Relaxed crystal structures

Ba3SnN (Imma), relaxed in r2SCAN:
{"group": "Imma", "cell": {"a": 8.043, "b": 10.66, "c": 8.044}, "sites": [["Ba", "4e", 0, 0.25, 0.0053], ["Ba", "8g", 0.25, 0.5028, 0.25], ["Sn", "4e", 0, 0.25, 0.499], ["N", "4a", 0, 0, 0]]}

Ba3SbN (Imma), no spin, relaxed in r2SCAN:
{"group": "Imma", "cell": {"a": 7.785, "b": 11.008, "c": 7.822}, "sites": [["Ba", "4e", 0, 0.25, 0.032], ["Ba", "8g", 0.25, 0.5162, 0.25], ["Sb", "4e", 0, 0.25, 0.5004], ["N", "4a", 0, 0, 0]]}
